Relaxed point defects in CaTi2O5 (Pnma)

Each is one defect in a periodic cell, named by the atoms that it adds and removes. Nearby atoms may have rearranged, and its site needn't be the most stable one. Unless it was free, the lattice is the bulk crystal's, which may come from another functional.

Al in place of one Ti atom (AlCa12O60Ti23, charge -1), relaxed in r2SCAN:
96
Lattice="9.9289 0 0 0 11.11 0 0 0 11.9729" pbc="T T T"
Ti 1.237 2.78 0.074
Ti 1.233 6.486 0.079
Ti 1.234 10.179 0.075
O 0.699 0.925 0.52
O 4.312 0.925 0.517
O 0.69 4.634 0.534
O 4.323 4.628 0.514
O 0.682 8.331 0.542
O 4.326 8.334 0.515
Ti 4.292 2.778 1.046
Ti 4.296 6.481 1.034
Ti 4.292 10.183 1.045
O 7.718 0.947 1.297
O 7.685 4.616 1.27
O 7.68 8.33 1.269
O 2.445 2.784 1.564
O 2.453 6.483 1.565
O 2.445 10.176 1.565
O 5.207 2.784 2.532
O 5.215 6.48 2.52
O 5.208 10.179 2.531
Ca 1.475 0.927 2.836
Ca 1.492 4.625 2.841
Ca 1.489 8.339 2.843
Ca 6.471 0.927 3.162
Ca 6.494 4.625 3.155
Ca 6.491 8.337 3.153
O 0.236 2.779 3.478
O 0.234 6.481 3.457
O 0.237 10.186 3.478
O 7.433 2.762 4.442
O 7.429 6.483 4.425
O 7.432 10.198 4.442
O 2.854 0.945 4.563
O 2.73 4.622 4.695
O 2.725 8.323 4.695
Ti 9.279 2.762 4.988
Ti 9.281 6.482 4.965
Ti 9.279 10.202 4.988
O 5.666 4.634 5.435
O 5.658 8.328 5.427
O 5.679 0.924 5.479
O 9.367 0.925 5.524
O 9.296 4.624 5.479
O 9.299 8.338 5.478
Ti 6.203 2.774 5.918
Ti 6.208 6.484 5.901
Ti 6.199 10.182 5.917
Ti 3.703 0.93 6.027
Ti 3.738 4.628 6.055
Ti 3.735 8.33 6.054
O 4.273 2.784 6.507
O 0.638 6.48 6.506
O 4.288 6.48 6.524
O 4.266 10.178 6.499
O 0.605 2.758 6.587
O 0.607 10.203 6.589
Ti 0.666 4.602 7.044
Ti 0.665 8.359 7.045
Al 0.627 0.925 7.062
O 7.203 2.802 7.278
O 7.227 6.498 7.253
O 7.198 10.137 7.278
O 2.445 0.928 7.423
O 2.522 4.641 7.536
O 2.521 8.319 7.537
O 9.708 0.924 8.575
O 9.731 4.653 8.562
O 9.731 8.311 8.564
Ca 3.373 2.748 8.765
Ca 3.46 6.481 8.819
Ca 3.37 10.212 8.764
Ca 8.521 2.717 9.09
Ca 8.428 6.481 9.131
Ca 8.517 10.245 9.091
O 4.682 0.924 9.415
O 4.709 4.593 9.412
O 4.71 8.368 9.41
O 7.444 0.93 10.424
O 7.46 4.634 10.408
O 7.459 8.327 10.408
O 2.275 2.792 10.711
O 2.261 6.5 10.706
O 2.271 10.148 10.712
Ti 5.599 0.925 10.903
Ti 5.614 4.616 10.901
Ti 5.613 8.345 10.9
O 9.241 2.782 11.433
O 5.555 6.48 11.409
O 9.239 6.481 11.426
O 9.233 10.184 11.441
O 5.586 2.771 11.455
O 5.588 10.19 11.455
Ti 8.687 0.931 11.879
Ti 8.685 4.625 11.876
Ti 8.681 8.336 11.876

Al in place of one Ti atom (AlCa12O60Ti23, charge +1), loosely relaxed in r2SCAN:
96
Lattice="9.9289 0 0 0 11.11 0 0 0 11.9729" pbc="T T T"
Ti 1.233 6.476 0.095
Ti 1.225 10.201 0.129
Ti 1.231 2.754 0.158
O 4.362 0.91 0.52
O 4.322 4.61 0.539
O 4.298 8.33 0.505
O 0.614 0.919 0.628
O 0.695 4.615 0.562
O 0.695 8.34 0.558
Ti 4.261 2.752 1.047
Ti 4.277 6.472 1.037
Ti 4.277 10.18 1.044
O 7.513 0.934 1.078
O 7.675 4.577 1.248
O 7.681 8.342 1.27
O 2.442 6.467 1.585
O 2.443 10.217 1.611
O 2.433 2.729 1.652
O 5.151 2.756 2.55
O 5.171 6.488 2.537
O 5.168 10.155 2.546
Ca 1.393 0.909 2.948
Ca 1.518 4.638 2.87
Ca 1.548 8.307 2.851
Ca 6.46 0.904 3.052
Ca 6.43 4.625 3.093
Ca 6.469 8.311 3.142
O 0.161 2.851 3.411
O 0.196 10.067 3.441
O 0.235 6.483 3.499
O 7.392 2.755 4.342
O 7.429 6.424 4.43
O 7.415 10.205 4.381
O 2.745 8.348 4.747
O 2.63 4.539 4.825
Ti 9.181 2.763 4.894
Ti 9.236 10.146 4.937
Ti 9.262 6.461 4.981
O 2.315 0.916 5.064
O 9.537 0.929 5.249
O 5.591 0.915 5.356
O 5.617 4.601 5.413
O 9.402 4.577 5.511
O 5.693 8.318 5.476
O 9.277 8.316 5.521
Ti 6.163 2.757 5.836
Ti 6.204 6.448 5.904
Ti 6.209 10.195 5.865
Ti 3.721 0.902 6.139
Ti 3.723 4.601 6.115
Ti 3.753 8.321 6.103
Al 1.035 0.823 6.506
O 4.275 6.457 6.542
O 4.317 10.183 6.544
O 4.28 2.738 6.566
O 0.651 6.498 6.558
O 0.587 10.213 6.571
O 0.561 2.684 6.705
O 7.257 2.75 7.121
Ti 0.695 4.703 7.098
Ti 0.674 8.377 7.071
O 7.242 6.424 7.241
O 7.292 10.307 7.168
O 2.573 0.849 7.582
O 2.519 4.597 7.613
O 2.523 8.346 7.572
O 0.081 1.753 7.796
O 9.715 4.683 8.572
O 9.702 8.345 8.564
Ca 3.409 2.723 8.89
Ca 3.489 6.468 8.864
Ca 3.478 10.178 8.884
Ca 8.349 2.865 9.076
Ca 8.315 10.084 9.125
Ca 8.403 6.495 9.158
O 4.735 4.581 9.445
O 4.766 8.327 9.427
O 4.786 0.92 9.466
O 7.561 0.923 10.26
O 7.474 4.64 10.403
O 7.477 8.314 10.415
O 2.278 6.492 10.737
O 2.336 2.706 10.849
O 2.269 10.266 10.768
Ti 5.704 0.92 10.947
Ti 5.631 4.606 10.941
Ti 5.629 8.322 10.944
O 9.266 2.766 11.368
O 9.248 10.188 11.379
O 5.628 2.765 11.47
O 5.583 6.467 11.455
O 9.243 6.476 11.451
O 5.628 10.173 11.452
Ti 8.685 0.93 11.827
Ti 8.706 4.61 11.88
Ti 8.709 8.333 11.9

Al in place of one Ti atom (AlCa12O60Ti23, charge +3), loosely relaxed in r2SCAN:
96
Lattice="9.9289 0 0 0 11.11 0 0 0 11.9729" pbc="T T T"
Ti 1.175 2.773 0.175
Ti 1.178 6.475 0.173
Ti 1.194 10.177 0.166
O 4.26 4.634 0.518
O 0.571 0.928 0.61
O 4.386 0.932 0.579
O 0.599 4.609 0.636
O 0.628 8.337 0.602
O 4.296 8.318 0.602
O 7.35 0.961 0.842
Ti 4.141 2.786 0.999
Ti 4.145 10.184 1.014
O 7.468 4.542 1.079
Ti 4.173 6.464 1.072
O 7.513 8.373 1.105
O 2.342 2.747 1.691
O 2.344 6.467 1.684
O 2.341 10.224 1.689
O 5.051 2.825 2.502
O 4.997 10.179 2.55
O 5.026 6.425 2.602
Ca 6.292 0.931 2.845
Ca 1.362 0.91 2.897
Ca 1.494 8.333 2.915
Ca 1.445 4.649 2.96
Ca 6.379 4.633 3.029
Ca 6.274 8.304 2.972
O 0.005 10.109 3.258
O 0.138 2.81 3.549
O 0.168 6.54 3.601
O 7.252 10.188 4.198
O 7.345 2.731 4.255
O 7.381 6.513 4.366
Ti 9.021 10.157 4.725
O 2.57 8.435 4.91
O 2.345 0.664 5.019
Ti 9.11 2.824 4.992
O 2.481 4.578 4.976
Ti 9.181 6.543 5.059
O 9.472 0.803 5.294
O 5.489 0.925 5.276
O 5.621 8.323 5.415
O 5.613 4.56 5.501
O 9.287 4.646 5.495
O 9.452 8.536 5.58
Ti 6.218 2.721 5.75
Ti 6.203 6.462 5.847
Ti 6.18 10.135 5.782
Al 3.866 0.589 5.863
Ti 3.659 4.697 6.197
Ti 3.712 8.327 6.157
Ti 1.118 1.018 6.352
O 0.546 2.717 6.6
O 0.612 6.505 6.599
O 4.274 6.49 6.567
O 4.308 10.166 6.589
O 4.353 2.875 6.73
O 7.489 2.621 6.897
O 7.417 10.221 6.941
O 3.42 1.782 7.132
Ti 0.706 4.638 7.059
O 7.401 6.537 7.052
Ti 0.728 8.293 7.151
O 0.545 10.5 7.314
O 2.512 4.622 7.694
O 2.539 8.356 7.671
O 1.695 0.124 7.929
O 9.689 4.61 8.508
O 9.733 8.251 8.611
Ca 8.248 2.898 9.041
Ca 3.44 6.499 8.97
Ca 3.575 10.119 9.041
Ca 8.335 10.051 9.03
Ca 8.372 6.46 9.106
Ca 3.743 2.851 9.2
O 4.827 0.854 9.52
O 4.857 4.792 9.484
O 4.793 8.259 9.528
O 7.593 0.914 10.156
O 7.494 4.636 10.333
O 7.486 8.32 10.336
O 2.377 2.75 10.946
O 2.323 6.478 10.897
Ti 5.75 0.902 11.013
Ti 5.688 4.683 11.025
Ti 5.681 8.307 11.037
O 2.437 10.178 10.978
O 5.458 2.793 11.307
O 9.25 2.776 11.301
O 9.261 10.184 11.31
O 9.21 6.469 11.432
O 5.566 10.161 11.469
O 5.646 6.487 11.614
Ti 8.675 0.924 11.726
Ti 8.669 4.613 11.847
Ti 8.676 8.337 11.84

Al in place of one Ti atom (AlCa12O60Ti23, atomic moments summing to 0.8 μB), loosely relaxed in r2SCAN:
96
Lattice="9.9289 0 0 0 11.11 0 0 0 11.9729" pbc="T T T"
Ti 1.238 2.78 0.079
Ti 1.236 6.484 0.081
Ti 1.233 10.177 0.081
O 0.688 0.925 0.544
O 4.325 0.924 0.518
O 0.689 4.63 0.542
O 4.32 4.63 0.51
O 4.324 8.331 0.512
O 0.681 8.331 0.551
Ti 4.285 2.779 1.041
Ti 4.29 6.48 1.039
Ti 4.285 10.181 1.041
O 7.66 0.947 1.268
O 7.658 4.608 1.254
O 7.652 8.332 1.255
O 2.44 2.771 1.574
O 2.445 6.482 1.572
O 2.44 10.187 1.574
O 5.176 2.787 2.539
O 5.186 6.478 2.536
O 5.176 10.174 2.54
Ca 1.463 0.926 2.822
Ca 1.497 4.63 2.844
Ca 1.493 8.33 2.845
Ca 6.468 4.625 3.149
Ca 6.464 8.334 3.148
Ca 6.428 0.926 3.152
O 0.211 6.479 3.446
O 0.228 2.775 3.461
O 0.227 10.187 3.459
O 7.409 2.75 4.423
O 7.402 6.482 4.426
O 7.409 10.208 4.421
O 2.803 0.94 4.709
O 2.699 4.559 4.727
O 2.693 8.384 4.727
Ti 9.248 6.48 4.946
Ti 9.254 2.77 4.959
Ti 9.254 10.191 4.957
O 5.606 0.924 5.485
O 9.336 0.925 5.474
O 5.655 4.617 5.464
O 9.283 4.628 5.473
O 5.648 8.344 5.455
O 9.287 8.334 5.47
Ti 6.2 2.767 5.911
Ti 6.184 6.484 5.914
Ti 6.197 10.191 5.908
Ti 3.731 4.593 6.071
Ti 3.727 8.366 6.07
Al 3.855 0.927 6.182
O 4.262 2.728 6.519
O 0.651 2.782 6.508
O 0.652 6.48 6.49
O 4.256 6.48 6.499
O 0.653 10.179 6.506
O 4.256 10.233 6.513
Ti 0.752 0.925 7.04
Ti 0.684 4.631 7.026
Ti 0.683 8.33 7.026
O 7.257 2.757 7.237
O 7.253 10.2 7.236
O 7.206 6.503 7.262
O 2.585 0.926 7.507
O 2.525 4.626 7.558
O 2.524 8.333 7.557
O 9.784 0.924 8.543
O 9.722 4.637 8.526
O 9.722 8.325 8.525
Ca 3.459 2.767 8.82
Ca 3.472 6.48 8.823
Ca 3.455 10.192 8.82
Ca 8.462 2.767 9.116
Ca 8.429 6.481 9.129
Ca 8.458 10.193 9.118
O 4.749 0.923 9.433
O 4.746 4.622 9.425
O 4.747 8.339 9.426
O 7.489 0.928 10.399
O 7.485 4.62 10.396
O 7.484 8.338 10.396
O 2.275 2.777 10.716
O 2.273 6.501 10.716
O 2.269 10.163 10.717
Ti 5.643 0.925 10.929
Ti 5.64 4.624 10.922
Ti 5.639 8.335 10.923
O 9.247 2.776 11.425
O 5.602 6.479 11.446
O 9.238 6.479 11.429
O 9.238 10.186 11.434
O 5.602 2.775 11.458
O 5.606 10.185 11.46
Ti 8.688 0.929 11.894
Ti 8.691 4.624 11.885
Ti 8.687 8.332 11.888

Al in place of one Ti atom (AlCa12O60Ti23, charge +2, atomic moments summing to 0.9 μB), loosely relaxed in r2SCAN:
96
Lattice="9.9289 0 0 0 11.11 0 0 0 11.9729" pbc="T T T"
Ti 1.201 2.765 0.136
Ti 1.225 6.49 0.105
Ti 1.212 10.212 0.128
O 4.366 0.908 0.526
O 4.258 8.338 0.478
O 0.589 0.93 0.619
O 0.682 4.626 0.561
O 4.308 4.627 0.551
O 0.68 8.356 0.573
O 7.423 0.933 0.985
Ti 4.235 2.758 1.017
Ti 4.241 6.497 1.039
Ti 4.249 10.17 1.033
O 7.645 4.594 1.243
O 7.672 8.35 1.262
O 2.419 2.735 1.619
O 2.414 6.487 1.609
O 2.421 10.224 1.621
O 5.092 2.754 2.538
O 5.132 6.52 2.543
O 5.137 10.125 2.539
Ca 1.468 0.924 2.905
Ca 1.553 4.63 2.858
Ca 1.509 8.324 2.878
Ca 6.393 0.894 2.973
Ca 6.344 4.632 3.044
Ca 6.467 8.304 3.12
O 0.109 2.834 3.247
O 0.243 6.438 3.547
O 0.203 10.148 3.486
O 7.339 2.751 4.244
O 7.42 10.236 4.326
O 7.443 6.369 4.417
Ti 9.121 2.771 4.716
O 2.753 8.357 4.763
O 2.637 4.478 4.853
Ti 9.253 6.434 5.005
Ti 9.217 10.178 4.956
O 2.378 0.927 5.063
O 5.611 0.906 5.339
O 9.6 1.053 5.32
O 5.627 4.577 5.416
O 9.515 4.438 5.539
O 5.727 8.306 5.47
O 9.306 8.319 5.46
Ti 6.186 2.737 5.813
Ti 6.249 10.184 5.834
Ti 6.22 6.428 5.891
Ti 3.739 4.58 6.132
Ti 3.776 8.314 6.107
Ti 3.782 0.885 6.161
Al 1.128 0.779 6.437
O 4.289 6.442 6.543
O 4.327 2.715 6.61
O 0.604 6.496 6.599
O 0.575 10.229 6.553
O 4.371 10.175 6.564
O 7.359 2.694 7.038
O 0.758 2.569 7.081
Ti 0.705 4.732 7.143
Ti 0.683 8.392 7.061
O 7.422 10.309 7.063
O 7.317 6.378 7.184
O 2.581 0.816 7.582
O 2.524 4.579 7.634
O 2.524 8.35 7.564
O 0.094 1.759 7.935
O 9.702 8.369 8.542
O 9.681 4.65 8.585
Ca 3.487 2.72 8.937
Ca 3.491 6.476 8.884
Ca 3.494 10.167 8.916
Ca 8.174 2.934 9.131
Ca 8.268 10.072 9.123
Ca 8.407 6.513 9.16
O 4.759 4.609 9.437
O 4.784 8.321 9.409
O 4.823 0.899 9.465
O 7.562 0.928 10.225
O 7.452 4.699 10.418
O 7.47 8.307 10.408
O 2.3 2.707 10.819
O 2.294 6.505 10.764
O 2.286 10.276 10.792
Ti 5.625 8.321 10.942
Ti 5.718 0.911 10.971
Ti 5.616 4.637 10.962
O 5.6 2.778 11.431
O 9.233 2.785 11.358
O 9.245 6.492 11.447
O 5.619 10.165 11.449
O 9.242 10.195 11.358
O 5.568 6.484 11.478
Ti 8.668 0.936 11.799
Ti 8.696 4.634 11.891
Ti 8.702 8.345 11.894
